Relaxed structures: P63/mmc Co(10-10) on P4/nmm CaHBr(001)

3 cells of Co(10-10) on 2 of CaHBr(001), with [0001] along [100]; the film is strained by +3.8% and −4.0% in the plane and +0.1% along its normal. The learned potential PET-MAD placed the film on the substrate, for up to three pairs of terminations. DFT then relaxed up to 6 Å on each side of the interface, with the rest of the substrate held and the rest of the film rigid, and the same atoms of each slab alone.

The interface (Br12Ca12Co36H12), relaxed in r2SCAN+rVV10:
72
Lattice="3.8405 0 0 0 7.681 0 0 0 48" pbc="T T F"
Br 1.919 0.004 6.704
Br 1.919 3.845 6.704
Ca 3.839 1.923 8.061
Ca 3.839 5.763 8.061
H 3.84 0.002 9.348
H 1.914 1.922 9.347
H 3.84 3.843 9.348
H 1.914 5.762 9.347
Ca 1.914 0.002 10.641
Ca 1.914 3.843 10.641
Br 0 1.92 11.941
Br 0 5.761 11.941
Br 1.92 0 14.613
Br 1.92 3.841 14.613
Ca 0 1.92 15.924
Ca 0 5.761 15.924
H 0 0 17.217
H 1.92 1.92 17.217
H 0 3.841 17.217
H 1.92 5.761 17.217
Ca 1.92 0 18.51
Ca 1.92 3.841 18.51
Br 0 1.92 19.821
Br 0 5.761 19.821
Br 1.92 0 22.493
Br 1.92 3.841 22.493
Ca 3.84 1.921 23.759
Ca 3.84 5.762 23.761
H 0 0.004 25.041
H 1.919 1.917 25.027
H 0 3.84 25.014
H 1.919 5.769 25.025
Ca 1.919 0.004 26.3
Ca 1.92 3.842 26.274
Br 3.839 1.945 27.498
Br 3.839 5.741 27.482
Co 3.818 2.622 30.028
Co 3.818 5.207 30.028
Co 3.818 0.077 30.138
Co 1.899 1.354 30.649
Co 1.899 3.913 30.616
Co 1.899 6.48 30.641
Co 3.818 1.375 32.117
Co 3.818 3.916 32.084
Co 3.818 6.459 32.117
Co 1.898 0.073 32.734
Co 1.898 2.65 32.745
Co 1.898 5.184 32.743
Co 3.818 0.075 34.226
Co 3.818 2.639 34.228
Co 3.818 5.192 34.227
Co 1.898 1.355 34.867
Co 1.898 3.916 34.871
Co 1.898 6.476 34.866
Co 3.818 1.355 36.312
Co 3.818 3.915 36.312
Co 3.818 6.476 36.312
Co 1.898 0.075 37.024
Co 1.898 2.635 37.024
Co 1.898 5.195 37.024
Co 3.818 0.075 38.45
Co 3.818 2.635 38.45
Co 3.818 5.195 38.45
Co 1.898 1.355 39.163
Co 1.898 3.915 39.163
Co 1.898 6.476 39.163
Co 3.818 1.355 40.589
Co 3.818 3.915 40.589
Co 3.818 6.476 40.589
Co 1.898 0.075 41.302
Co 1.898 2.635 41.302
Co 1.898 5.195 41.302

The strained slab of P63/mmc Co(10-10) alone (Co36), relaxed in r2SCAN+rVV10:
36
Lattice="3.8405 0 0 0 7.681 0 0 0 25.6" pbc="T T F"
Co 3.818 0.074 7.224
Co 3.818 2.635 7.224
Co 3.818 5.195 7.224
Co 1.898 1.355 7.788
Co 1.898 3.915 7.788
Co 1.898 6.475 7.788
Co 3.818 1.354 9.271
Co 3.818 3.915 9.271
Co 3.818 6.475 9.271
Co 1.898 0.074 9.922
Co 1.898 2.635 9.922
Co 1.898 5.195 9.922
Co 3.818 0.074 11.408
Co 3.818 2.635 11.408
Co 3.818 5.195 11.408
Co 1.898 1.355 12.065
Co 1.898 3.915 12.065
Co 1.898 6.475 12.065
Co 3.818 1.355 13.513
Co 3.818 3.915 13.513
Co 3.818 6.475 13.513
Co 1.898 0.074 14.226
Co 1.898 2.635 14.226
Co 1.898 5.195 14.226
Co 3.818 0.074 15.652
Co 3.818 2.635 15.652
Co 3.818 5.195 15.652
Co 1.898 1.355 16.364
Co 1.898 3.915 16.364
Co 1.898 6.475 16.364
Co 3.818 1.355 17.79
Co 3.818 3.915 17.79
Co 3.818 6.475 17.79
Co 1.898 0.074 18.503
Co 1.898 2.635 18.503
Co 1.898 5.195 18.503
